Relaxed structures: Fm-3m HoN(100) on P-3m1 La2O2Se(0001)

6 cells of HoN(100) on 5 of La2O2Se(0001), with [01-1] along [1-100]; the film is strained by +3.0% and −0.9% in the plane and −0.2% along its normal. The learned potential PET-MAD placed the film on the substrate, for up to three pairs of terminations. DFT then relaxed up to 6 Å on each side of the interface, with the rest of the substrate held and the rest of the film rigid, and the same atoms of each slab alone.

The interface (60 Ho, 30 La, 60 N, 30 O and 15 Se atoms), relaxed in r2SCAN+rVV10:
195
Lattice="0 7.0564 0 -10.185 -3.5282 0 0 0 57.6" pbc="T T F"
O -6.113 -1.178 6.935
O -8.15 2.351 6.935
O -4.076 2.351 6.935
O -0.002 2.351 6.935
O -2.039 5.879 6.935
La -8.151 -2.352 7.479
La -6.114 1.176 7.479
La -2.04 1.176 7.479
La -4.077 4.704 7.479
La -0.003 4.704 7.479
Se -8.149 0.003 9.56
Se -4.075 0.003 9.56
Se -0.001 0.003 9.56
Se -6.112 3.531 9.56
Se -2.038 3.531 9.56
La -6.111 -1.176 11.633
La -8.148 2.352 11.633
La -4.074 2.352 11.633
La 0 2.352 11.633
La -2.037 5.88 11.633
O -8.148 -2.352 12.263
O -6.111 1.176 12.263
O -2.037 1.176 12.263
O -4.074 4.704 12.263
O 0 4.704 12.263
O -6.111 -1.176 14.033
O -8.148 2.352 14.033
O -4.074 2.352 14.033
O 0 2.352 14.033
O -2.037 5.88 14.033
La -8.148 -2.352 14.664
La -6.111 1.176 14.664
La -2.037 1.176 14.664
La -4.074 4.704 14.664
La 0 4.704 14.664
Se -8.148 0 16.725
Se -4.074 0 16.725
Se 0 0 16.725
Se -6.111 3.528 16.725
Se -2.037 3.528 16.725
La -6.111 -1.176 18.786
La -8.148 2.352 18.786
La -4.074 2.352 18.786
La 0 2.352 18.786
La -2.037 5.88 18.786
O -8.148 -2.352 19.416
O -6.111 1.176 19.416
O -2.037 1.176 19.416
O -4.074 4.704 19.416
O 0 4.704 19.416
O -6.111 -1.176 21.186
O -8.148 2.352 21.186
O -4.074 2.352 21.186
O 0 2.352 21.186
O -2.037 5.88 21.186
La -8.153 -2.357 21.831
La -6.105 1.185 21.811
La -2.031 1.168 21.819
La -4.061 4.707 21.804
La -0.006 4.713 21.821
Se -2.015 3.507 23.728
Se -4.119 0.033 23.842
Se -6.043 3.557 23.862
Se -8.203 0.097 24.021
Se -10.135 3.439 23.986
La -2.292 5.851 25.829
La -6.213 -1.087 25.988
La -0.041 2.261 26.022
La -7.596 2.465 26.042
La -3.689 2.468 26.06
O -8.134 -2.472 26.578
O -1.869 0.956 26.586
O -5.646 1.147 26.581
O -4.507 4.604 26.588
O -1.567 3.918 26.678
N -10.064 -0.972 28.825
N -6.661 -0.939 28.835
Ho -1.673 0.755 28.836
Ho -5.101 0.864 28.832
Ho -4.936 4.394 28.831
Ho -8.39 -2.685 28.851
N -3.239 -0.955 28.914
N -10.085 2.536 28.897
N -3.411 2.541 28.856
N -6.826 2.582 28.873
Ho -1.572 4.297 28.852
Ho -8.434 0.826 29.023
Ho -3.32 -0.953 31.238
N -8.42 0.81 31.228
N -5.04 0.826 31.248
Ho -6.7 2.613 31.247
Ho -3.324 2.572 31.232
N -5.019 4.356 31.24
N -8.408 -2.697 31.269
Ho -10.132 -0.983 31.261
Ho -6.691 -0.963 31.254
N -1.615 0.823 31.252
Ho -10.131 2.599 31.256
N -1.62 4.316 31.268
Ho -8.414 -2.713 33.654
N -10.111 -0.949 33.654
N -6.716 -0.949 33.654
N -3.321 -0.949 33.654
Ho -8.414 0.815 33.654
Ho -5.019 0.815 33.654
Ho -1.624 0.815 33.654
N -10.111 2.579 33.654
N -6.716 2.579 33.654
N -3.321 2.579 33.654
Ho -5.019 4.343 33.654
Ho -1.624 4.343 33.654
N -8.414 -2.713 36.07
Ho -10.111 -0.949 36.07
Ho -6.716 -0.949 36.07
Ho -3.321 -0.949 36.07
N -8.414 0.815 36.07
N -5.019 0.815 36.07
N -1.624 0.815 36.07
Ho -10.111 2.579 36.07
Ho -6.716 2.579 36.07
Ho -3.321 2.579 36.07
N -5.019 4.343 36.07
N -1.624 4.343 36.07
Ho -8.414 -2.713 38.486
N -10.111 -0.949 38.486
N -6.716 -0.949 38.486
N -3.321 -0.949 38.486
Ho -8.414 0.815 38.486
Ho -5.019 0.815 38.486
Ho -1.624 0.815 38.486
N -10.111 2.579 38.486
N -6.716 2.579 38.486
N -3.321 2.579 38.486
Ho -5.019 4.343 38.486
Ho -1.624 4.343 38.486
N -8.414 -2.713 40.902
Ho -10.111 -0.949 40.902
Ho -6.716 -0.949 40.902
Ho -3.321 -0.949 40.902
N -8.414 0.815 40.902
N -5.019 0.815 40.902
N -1.624 0.815 40.902
Ho -10.111 2.579 40.902
Ho -6.716 2.579 40.902
Ho -3.321 2.579 40.902
N -5.019 4.343 40.902
N -1.624 4.343 40.902
Ho -8.414 -2.713 43.319
N -10.111 -0.949 43.319
N -6.716 -0.949 43.319
N -3.321 -0.949 43.319
Ho -8.414 0.815 43.319
Ho -5.019 0.815 43.319
Ho -1.624 0.815 43.319
N -10.111 2.579 43.319
N -6.716 2.579 43.319
N -3.321 2.579 43.319
Ho -5.019 4.343 43.319
Ho -1.624 4.343 43.319
N -8.414 -2.713 45.735
Ho -10.111 -0.949 45.735
Ho -6.716 -0.949 45.735
Ho -3.321 -0.949 45.735
N -8.414 0.815 45.735
N -5.019 0.815 45.735
N -1.624 0.815 45.735
Ho -10.111 2.579 45.735
Ho -6.716 2.579 45.735
Ho -3.321 2.579 45.735
N -5.019 4.343 45.735
N -1.624 4.343 45.735
Ho -8.41 -2.713 48.19
N -10.116 -0.95 48.208
N -6.721 -0.95 48.208
N -3.326 -0.95 48.208
Ho -8.41 0.815 48.19
Ho -5.015 0.815 48.19
Ho -1.62 0.815 48.19
N -10.116 2.578 48.208
N -6.721 2.578 48.208
N -3.326 2.579 48.208
Ho -5.015 4.343 48.19
Ho -1.62 4.343 48.19
N -8.419 -2.717 50.53
N -8.419 0.812 50.53
N -5.024 0.812 50.53
N -1.629 0.812 50.53
N -5.024 4.34 50.53
N -1.629 4.34 50.53
Ho -10.111 -0.951 50.567
Ho -6.716 -0.951 50.567
Ho -3.321 -0.951 50.567
Ho -10.111 2.577 50.567
Ho -6.716 2.577 50.567
Ho -3.321 2.577 50.567

The strained slab of Fm-3m HoN(100) alone (60 Ho and 60 N atoms), relaxed in r2SCAN+rVV10:
120
Lattice="0 7.0564 0 -10.185 -3.5282 0 0 0 35.84" pbc="T T F"
Ho -8.403 -2.719 7.125
Ho -8.403 0.809 7.125
Ho -5.008 0.809 7.125
Ho -1.613 0.809 7.125
Ho -5.008 4.338 7.125
Ho -1.613 4.338 7.125
N -10.104 -0.955 7.165
N -6.709 -0.955 7.165
N -3.314 -0.955 7.165
N -10.104 2.573 7.165
N -6.709 2.573 7.165
N -3.314 2.573 7.165
N -8.404 -2.719 9.446
N -8.404 0.81 9.446
N -5.009 0.81 9.446
N -1.614 0.81 9.446
N -5.009 4.338 9.446
N -1.614 4.338 9.446
Ho -10.1 -0.955 9.467
Ho -6.705 -0.955 9.467
Ho -3.31 -0.955 9.467
Ho -10.1 2.573 9.467
Ho -6.705 2.573 9.467
Ho -3.31 2.573 9.467
Ho -8.404 -2.719 11.878
N -10.101 -0.955 11.878
N -6.706 -0.954 11.878
N -3.311 -0.955 11.878
Ho -8.404 0.81 11.878
Ho -5.009 0.81 11.878
Ho -1.614 0.81 11.878
N -10.101 2.574 11.878
N -6.706 2.574 11.878
N -3.311 2.574 11.878
Ho -5.009 4.338 11.878
Ho -1.614 4.338 11.878
N -8.404 -2.719 14.294
Ho -10.101 -0.955 14.294
Ho -6.706 -0.954 14.294
Ho -3.311 -0.955 14.294
N -8.404 0.81 14.294
N -5.009 0.81 14.294
N -1.614 0.81 14.294
Ho -10.101 2.574 14.294
Ho -6.706 2.574 14.294
Ho -3.311 2.574 14.294
N -5.009 4.338 14.294
N -1.614 4.338 14.294
Ho -8.404 -2.719 16.71
N -10.101 -0.955 16.71
N -6.706 -0.954 16.71
N -3.311 -0.955 16.71
Ho -8.404 0.81 16.71
Ho -5.009 0.81 16.71
Ho -1.614 0.81 16.71
N -10.101 2.574 16.71
N -6.706 2.574 16.71
N -3.311 2.574 16.71
Ho -5.009 4.338 16.71
Ho -1.614 4.338 16.71
N -8.404 -2.719 19.127
Ho -10.101 -0.955 19.127
Ho -6.706 -0.954 19.127
Ho -3.311 -0.955 19.127
N -8.404 0.81 19.127
N -5.009 0.81 19.127
N -1.614 0.81 19.127
Ho -10.101 2.574 19.127
Ho -6.706 2.574 19.127
Ho -3.311 2.574 19.127
N -5.009 4.338 19.127
N -1.614 4.338 19.127
Ho -8.404 -2.719 21.543
N -10.101 -0.955 21.543
N -6.706 -0.954 21.543
N -3.311 -0.955 21.543
Ho -8.404 0.81 21.543
Ho -5.009 0.81 21.543
Ho -1.614 0.81 21.543
N -10.101 2.574 21.543
N -6.706 2.574 21.543
N -3.311 2.574 21.543
Ho -5.009 4.338 21.543
Ho -1.614 4.338 21.543
N -8.404 -2.719 23.959
Ho -10.101 -0.955 23.959
Ho -6.706 -0.954 23.959
Ho -3.311 -0.955 23.959
N -8.404 0.81 23.959
N -5.009 0.81 23.959
N -1.614 0.81 23.959
Ho -10.101 2.574 23.959
Ho -6.706 2.574 23.959
Ho -3.311 2.574 23.959
N -5.009 4.338 23.959
N -1.614 4.338 23.959
Ho -8.4 -2.719 26.414
N -10.106 -0.955 26.433
N -6.711 -0.955 26.433
N -3.316 -0.955 26.433
Ho -8.4 0.809 26.414
Ho -5.005 0.809 26.414
Ho -1.61 0.809 26.414
N -10.106 2.573 26.433
N -6.711 2.573 26.433
N -3.316 2.573 26.433
Ho -5.005 4.338 26.414
Ho -1.61 4.338 26.414
N -8.409 -2.722 28.754
Ho -10.101 -0.957 28.791
Ho -6.706 -0.957 28.791
Ho -3.311 -0.957 28.791
N -8.409 0.806 28.754
N -5.014 0.806 28.754
N -1.619 0.806 28.754
Ho -10.101 2.571 28.791
Ho -6.706 2.571 28.791
Ho -3.311 2.571 28.791
N -5.014 4.334 28.754
N -1.619 4.334 28.754
